Relaxed structures from a DFT study of these cases:
- an O vacancy with 2 La in place of 2 Hf beside it near the interface of monoclinic HfO2(001) on amorphous SiO2
- an O vacancy near the interface of monoclinic HfO2(001) on amorphous SiO2

They can include metastable forms and reference structures, such as a clean host or a free molecule. Learned potentials proposed many of the starting structures, and made any amorphous part.

A periodic cell (Hf48La2O177Si39, charge -4), relaxed in HSE06:
266
Lattice="11.4649 0 0 0.1224 11.5557 0 0 0 26.6217" pbc="T T T"
O 10.621 1.73 0.134
O 0.517 4.118 0.12
O 2.893 8.628 0.08
O 7.953 8.794 0.096
O 3.512 11.293 0.104
O 1.221 6.721 0.204
O 6.129 4.179 0.287
O 2.742 2.252 0.408
O 9.589 5.29 0.529
O 0.593 9.282 0.502
O 7.456 0.245 0.55
Hf 5.713 11.392 0.721
O 5.434 7.026 0.784
Hf 3.521 6.765 1.005
Hf 10.012 8.989 0.999
Hf 7.728 4.455 1.254
Hf 9.168 0.746 1.381
Hf 4.719 3.164 1.381
Hf 0.856 2.192 1.468
Hf 0.12 5.57 1.609
Hf 2.432 10.059 1.582
Hf 6.832 7.956 1.706
O 1.219 0.237 1.762
O 8.224 2.635 1.755
O 3.639 4.878 1.763
O 5.918 9.72 1.91
O 10.668 7.362 2.028
O 5.45 1.419 2.325
O 10.123 10.624 2.372
O 7.729 6.125 2.471
O 0.918 3.917 2.589
O 3.343 8.333 2.563
O 10.523 1.705 2.668
O 8.629 8.611 2.735
O 6.274 3.974 2.812
O 1.746 6.297 2.816
O 3.898 10.915 2.781
O 3.44 2.777 3.126
O 8.089 0.48 3.225
O 10.311 5.097 3.211
O 1.276 9.698 3.259
O 5.897 7.545 3.503
Hf 0.289 0.126 3.628
Hf 7.197 2.251 3.658
Hf 2.624 4.597 3.719
Hf 9.544 6.924 3.734
Hf 4.88 9.328 3.782
Hf 3.968 1.026 4.014
Hf 10.977 3.225 4.106
Hf 1.803 7.947 4.146
Hf 8.719 10.286 4.098
Hf 6.334 5.643 4.184
O 8.894 2.965 4.491
O 4.349 5.318 4.511
O 6.703 9.971 4.484
O 2.057 0.525 4.592
O 11.275 7.491 4.627
O 5.871 1.285 4.988
O 1.398 3.605 5.136
O 8.232 5.922 5.101
O 10.571 10.574 5.055
O 3.667 8.235 5.164
O 6.655 3.748 5.342
O 11.235 1.464 5.371
O 9.022 8.366 5.397
O 4.442 10.685 5.381
O 2.11 6.053 5.46
O 3.619 2.117 5.762
O 10.56 4.393 5.891
O 1.396 9.005 5.924
O 8.309 11.336 5.881
O 5.978 6.569 6.047
Hf 1.678 1.68 6.312
Hf 8.566 4.007 6.284
Hf 6.326 10.959 6.306
Hf 3.959 6.279 6.428
Hf 10.914 8.593 6.385
Hf 9.951 0.384 6.707
Hf 5.341 2.683 6.66
Hf 0.823 4.986 6.807
Hf 7.731 7.338 6.772
Hf 3.146 9.631 6.787
O 9.069 2.238 7.149
O 6.799 9.141 7.108
O 4.42 4.46 7.179
O 2.289 11.461 7.239
O 11.479 6.876 7.383
O 6.292 1.057 7.609
O 1.633 3.279 7.715
O 8.618 5.646 7.709
O 10.918 10.248 7.668
O 4.007 7.914 7.75
O 7.05 3.606 7.916
O 0.131 1.194 7.965
O 4.834 10.5 7.968
O 2.501 5.792 8.134
O 9.412 8.148 8.053
O 4.119 2.202 8.289
O 8.808 0.044 8.475
O 11.071 4.616 8.528
O 1.987 9.209 8.517
O 6.709 7.042 8.617
Hf 7.869 1.863 8.866
Hf 5.728 8.83 8.925
Hf 1.145 11.074 8.971
Hf 3.476 3.981 9.064
Hf 10.254 6.428 9.07
Hf 0.073 2.821 9.338
Hf 7.144 5.185 9.318
Hf 9.379 9.837 9.346
Hf 4.654 0.553 9.482
Hf 2.506 7.438 9.459
O 5.145 5.023 9.752
O 7.467 9.457 9.775
O 9.564 2.334 9.905
O 2.889 11.494 10.008
O 11.234 10.113 10.239
O 6.62 0.897 10.26
O 1.836 3.402 10.266
O 8.976 5.315 10.285
O 0.501 6.561 10.316
O 4.375 7.825 10.3
O 0.443 0.995 10.528
O 7.268 3.349 10.469
O 5.301 10.178 10.474
O 4.318 2.581 10.631
O 2.948 5.693 10.804
O 9.735 7.889 10.756
O 1.88 8.678 11.018
O 8.967 11.002 11.127
O 11.077 3.823 11.178
O 6.84 6.282 11.362
Hf 9.067 3.609 11.526
Hf 4.853 6.122 11.488
Hf 7.019 10.563 11.622
Hf 1.207 4.935 11.705
Hf 10.61 0.033 11.798
La 2.494 1.571 11.822
Hf 5.888 2.208 11.772
Hf 11.528 8.252 11.803
La 3.677 9.701 11.936
Hf 8.386 7.151 12.373
O 7.576 8.882 12.465
O 9.574 1.678 12.826
O 4.925 4.493 12.777
O 11.043 9.9 12.757
O 2.488 3.64 12.86
O 1.489 6.978 12.88
O 7.165 0.618 13.001
O 7.489 3.057 12.977
O 9.184 5.021 13.002
O 4.067 7.458 12.983
O 0.623 0.728 13.23
O 10.408 7.119 13.269
O 5.483 10.485 13.277
O 4.694 1.595 13.367
O 0.297 4.811 13.482
Si 8.161 1.736 13.624
Si 3.686 4.192 13.776
Si 2.772 6.975 13.841
Si 10.44 5.566 13.875
Si 5.063 0.234 14.172
O 3.112 5.541 14.44
O 7.998 6.931 14.387
O 1.571 10.08 14.354
Si 0.693 11.468 14.584
O 3.772 11.379 14.906
O 4.043 3.334 15.097
O 2.526 7.833 15.201
O 10.693 11.114 15.201
O 8.134 1.799 15.271
O 5.96 0.487 15.5
O 10.295 5.262 15.484
Si 1.689 9.098 15.647
O 9.029 9.052 15.58
O 1.389 0.659 15.798
Si 8.22 7.643 15.774
O 0.173 8.83 16.123
Si 10.335 9.808 16.096
Si 2.891 11.464 16.235
Si 6.866 1.544 16.277
Si 4.65 3.704 16.524
O 6.798 7.899 16.482
O 6.071 2.921 16.658
O 4.779 5.307 16.715
O 2.502 9.964 16.756
Si 10.215 5.767 17.002
O 9.014 6.836 16.977
O 0.141 6.478 17.436
O 3.492 0.662 17.454
O 3.556 3.257 17.639
O 10.076 10.299 17.598
O 7.254 0.866 17.706
O 4.582 7.837 17.685
Si 6.109 8.396 17.823
Si 4.194 6.267 17.881
O 6.409 9.97 17.896
O 2.614 6.136 18.102
O 10.007 4.634 18.192
Si 3.103 1.918 18.391
O 1.524 1.857 18.709
Si 1.149 6.416 18.683
Si 7.045 11.199 18.726
Si 10.021 10.685 19.14
O 4.953 5.739 19.209
O 6.635 7.767 19.239
O 10.775 0.462 19.366
O 1.153 7.794 19.508
O 8.445 10.87 19.497
O 3.951 1.853 19.745
Si 10.7 4.414 19.668
O 0.633 5.237 19.666
Si 0.41 1.536 19.842
O 5.888 11.479 19.812
O 11.034 2.888 20.046
O 10.694 9.523 20.044
Si 6.103 6.476 20.056
O 7.337 5.481 20.297
O 1.816 10.133 20.42
Si 0.686 8.961 20.496
Si 4.797 0.861 20.684
O 9.76 4.921 20.88
O 1.188 1.005 21.174
O 3.67 0.015 21.514
O 5.843 1.741 21.52
Si 8.297 5.056 21.529
O 5.409 6.837 21.477
Si 2.195 11.237 21.564
O 5.213 4.215 21.967
O 0.59 8.458 22.03
O 7.737 3.63 22.119
Si 6.24 3.033 22.39
Si 5.006 5.709 22.576
O 8.272 6.241 22.641
O 1.729 10.583 22.976
O 3.522 5.834 23.117
Si 0.754 9.318 23.406
O 6.011 5.838 23.823
O 6.068 2.5 23.902
O 10.77 9.808 23.878
Si 7.394 6.63 23.979
O 7.106 8.181 24.233
O 10.155 0.689 24.355
O 1.68 4.739 24.399
O 11.395 2.89 24.486
O 8.293 10.384 24.473
O 3.584 1.361 24.57
Si 3.204 5.173 24.59
O 1.344 8.408 24.589
O 4.11 3.854 24.847
O 10.662 5.378 24.758
Si 9.818 10.751 24.788
Si 4.803 2.407 24.908
Si 0.345 4.308 25.144
Si 11.214 1.501 25.262
O 8.156 6.019 25.253
Si 7.283 9.411 25.315
O 1.198 0.765 25.47
O 3.508 6.194 25.729
O 5.945 10.174 25.708
Si 9.687 6.169 25.776
Si 2.753 1.005 25.945
O 10.173 7.665 25.991
Si 1.396 8.201 26.203
O 5.24 1.842 26.362
O 9.989 10.694 26.388

A periodic cell (Hf50O178Si39), relaxed in r2SCAN:
267
Lattice="11.4649 0 0 0.1224 11.5557 0 0 0 26.6217" pbc="T T T"
O 10.487 1.849 0.109
O 0.526 4.096 0.059
O 2.877 8.661 0.092
O 7.934 8.851 0.119
O 3.446 11.336 0.098
O 1.176 6.746 0.211
O 6.147 4.181 0.311
O 2.773 2.312 0.517
O 9.636 5.314 0.535
O 0.583 9.323 0.518
O 7.448 0.269 0.626
Hf 5.674 11.419 0.692
O 5.458 7.032 0.757
Hf 3.548 6.799 0.945
Hf 9.991 9.032 0.984
Hf 0.774 2.248 1.229
Hf 7.754 4.509 1.252
Hf 9.118 0.803 1.41
Hf 4.72 3.21 1.393
Hf 0.128 5.6 1.59
Hf 2.399 10.112 1.558
Hf 6.819 8.007 1.69
O 1.184 0.328 1.783
O 8.305 2.705 1.819
O 3.603 4.92 1.752
O 5.85 9.748 1.898
O 10.629 7.372 2.013
O 5.467 1.463 2.373
O 10.124 10.706 2.407
O 0.906 3.79 2.547
O 7.742 6.183 2.473
O 3.283 8.368 2.573
O 10.809 1.763 2.749
O 8.61 8.687 2.735
O 6.29 4.038 2.833
O 1.663 6.289 2.839
O 3.849 10.982 2.787
O 3.537 2.873 3.232
O 10.317 5.131 3.236
O 8.134 0.575 3.291
O 1.239 9.752 3.282
O 5.884 7.601 3.507
Hf 0.205 0.019 3.666
Hf 7.14 2.312 3.697
Hf 2.616 4.64 3.705
Hf 9.492 6.989 3.724
Hf 4.831 9.37 3.759
Hf 3.967 1.073 4.033
Hf 1.769 7.952 4.142
Hf 8.662 10.322 4.111
Hf 10.857 3.372 4.16
Hf 6.316 5.707 4.184
O 1.93 0.804 4.414
O 8.852 3.045 4.524
O 4.317 5.415 4.481
O 6.647 10.055 4.468
O 11.224 7.571 4.585
O 5.861 1.335 5.049
O 1.304 3.659 5.098
O 8.218 5.951 5.127
O 10.541 10.573 5.061
O 3.644 8.271 5.17
O 11.144 1.492 5.355
O 6.599 3.803 5.396
O 2.063 6.102 5.435
O 8.947 8.411 5.386
O 4.365 10.747 5.36
O 3.588 2.067 5.899
O 1.36 9.001 5.935
O 8.27 11.331 5.936
O 10.493 4.412 5.96
O 5.953 6.609 6.065
Hf 1.588 1.755 6.292
Hf 6.27 10.989 6.309
Hf 8.479 4.064 6.361
Hf 3.927 6.377 6.393
Hf 10.847 8.645 6.359
Hf 9.886 0.446 6.735
Hf 5.308 2.768 6.72
Hf 0.769 5.082 6.791
Hf 7.699 7.365 6.8
Hf 3.105 9.675 6.76
O 4.349 4.547 7.134
O 6.71 9.148 7.099
O 2.14 11.47 7.063
O 8.969 2.266 7.177
O 11.338 6.89 7.266
O 6.202 1.07 7.691
O 1.638 3.372 7.698
O 10.87 10.302 7.666
O 8.577 5.666 7.778
O 4 7.978 7.781
O 4.776 10.551 7.949
O 0.089 1.301 7.967
O 7.006 3.639 8.007
O 9.353 8.209 8.044
O 2.445 5.93 8.077
O 8.802 0.106 8.538
O 4.25 2.45 8.517
O 2.001 9.316 8.536
O 11.128 4.718 8.608
O 6.676 7.064 8.69
Hf 5.684 8.846 8.943
Hf 1.1 11.147 8.907
Hf 7.864 1.893 8.961
Hf 3.316 4.22 8.988
Hf 10.237 6.533 9.082
Hf 4.693 0.639 9.317
Hf 0.112 2.903 9.358
Hf 7.125 5.213 9.426
Hf 9.398 9.863 9.365
Hf 2.497 7.578 9.471
O 2.702 0.29 9.702
O 7.403 9.57 9.723
O 5.099 4.96 9.821
O 9.598 2.431 9.907
O 0.554 7.042 9.985
O 11.289 10.145 10.225
O 6.538 0.876 10.344
O 1.948 3.241 10.273
O 8.968 5.412 10.414
O 4.45 7.773 10.395
O 5.136 10.257 10.529
O 0.468 1.033 10.578
O 7.287 3.332 10.579
O 2.867 5.617 10.702
O 9.728 7.949 10.726
O 4.249 1.785 11.021
O 2.127 8.824 11.148
O 8.999 10.977 11.132
O 11.165 3.918 11.22
O 6.747 6.166 11.487
Hf 2.333 1.277 11.58
Hf 9.124 3.614 11.615
Hf 4.78 6.002 11.559
Hf 7.084 10.473 11.618
Hf 0.136 8.28 11.732
Hf 10.645 0.009 11.856
Hf 1.391 4.674 11.924
Hf 3.89 9.485 11.936
Hf 5.999 2.17 11.973
O 3.062 11.169 12.327
Hf 8.462 7.043 12.358
O 7.594 8.768 12.352
O 4.993 4.004 12.538
O 1.486 6.853 12.613
O 11.018 9.856 12.734
O 9.659 1.688 12.819
O 2.482 3.077 12.787
O 7.289 0.595 12.916
O 4.011 7.637 13.001
O 7.585 3.036 13.099
O 9.312 4.948 13.105
O 5.504 10.352 13.123
O 0.744 0.696 13.161
O 10.514 7.059 13.155
O 4.888 1.406 13.523
O 3.238 5.358 13.537
Si 3.736 3.77 13.554
O 0.439 4.758 13.644
Si 8.266 1.673 13.678
Si 2.705 6.905 13.654
Si 10.563 5.574 13.947
Si 5.223 11.521 14.243
O 1.621 9.848 14.282
O 8.139 6.973 14.351
Si 0.891 11.337 14.485
O 3.901 3.314 15.043
O 2.298 7.443 15.116
O 3.994 10.925 15.098
O 10.842 11.097 15.073
O 8.223 1.644 15.303
O 6.193 0.14 15.43
O 8.961 9.203 15.528
O 10.412 5.404 15.552
Si 1.598 8.841 15.57
O 1.62 0.447 15.71
Si 8.268 7.73 15.749
O 11.507 8.686 15.95
Si 10.355 9.847 16.001
Si 6.905 1.319 16.251
Si 2.974 11.116 16.312
O 6.799 7.871 16.385
O 6.004 2.673 16.452
Si 4.61 3.506 16.472
O 4.742 5.109 16.676
O 2.424 9.626 16.729
O 9.099 6.998 16.971
Si 10.288 5.912 17.082
O 3.534 2.959 17.535
O 10.233 10.39 17.501
O 3.499 0.313 17.574
O 0.216 6.593 17.556
O 4.604 7.661 17.612
O 7.227 0.751 17.733
Si 6.104 8.293 17.764
Si 4.236 6.096 17.871
O 6.316 9.879 17.894
O 2.662 5.963 18.127
O 10.027 4.761 18.239
Si 3.111 1.665 18.389
O 1.531 1.64 18.7
Si 7.04 11.054 18.741
Si 1.253 6.388 18.773
Si 10.073 10.592 19.083
O 5.058 5.578 19.163
O 6.683 7.651 19.151
O 8.477 10.651 19.401
O 10.734 0.383 19.499
O 1.409 7.744 19.622
O 4.005 1.728 19.717
Si 10.737 4.415 19.691
O 0.676 5.224 19.735
Si 0.402 1.472 19.856
O 11.063 2.861 19.942
O 10.79 9.372 19.882
O 5.956 11.358 19.899
Si 6.169 6.382 20.011
O 7.417 5.428 20.326
Si 0.77 8.936 20.484
O 1.839 10.165 20.461
Si 4.845 0.781 20.712
O 9.828 4.855 20.96
O 1.197 1.036 21.226
O 5.442 6.782 21.416
O 5.88 1.7 21.532
O 3.693 0.01 21.594
Si 8.355 5.013 21.574
Si 2.208 11.268 21.608
O 5.23 4.173 21.98
O 0.574 8.496 22.038
O 7.769 3.602 22.182
Si 6.268 2.997 22.389
Si 5.031 5.687 22.535
O 8.31 6.207 22.696
O 1.714 10.628 23.037
O 3.543 5.82 23.09
Si 0.748 9.343 23.407
O 6.001 5.843 23.822
O 6.067 2.484 23.922
O 10.769 9.813 23.945
Si 7.392 6.614 23.989
O 10.126 0.705 24.332
O 7.106 8.175 24.262
O 11.235 2.993 24.421
O 1.706 4.694 24.369
O 8.275 10.418 24.504
O 3.53 1.444 24.596
Si 3.219 5.188 24.557
O 1.33 8.412 24.595
O 10.703 5.51 24.762
Si 9.805 10.768 24.804
Si 4.808 2.443 24.912
O 4.141 3.904 24.941
Si 0.328 4.369 25.07
Si 11.087 1.618 25.21
O 8.134 6.032 25.314
Si 7.267 9.422 25.303
O 1.122 1.073 25.673
O 3.455 6.246 25.698
O 5.935 10.21 25.726
Si 9.678 6.225 25.782
Si 2.755 1.105 25.983
O 10.134 7.735 26.011
Si 1.377 8.23 26.196
O 5.213 1.845 26.384
O 9.972 10.772 26.423
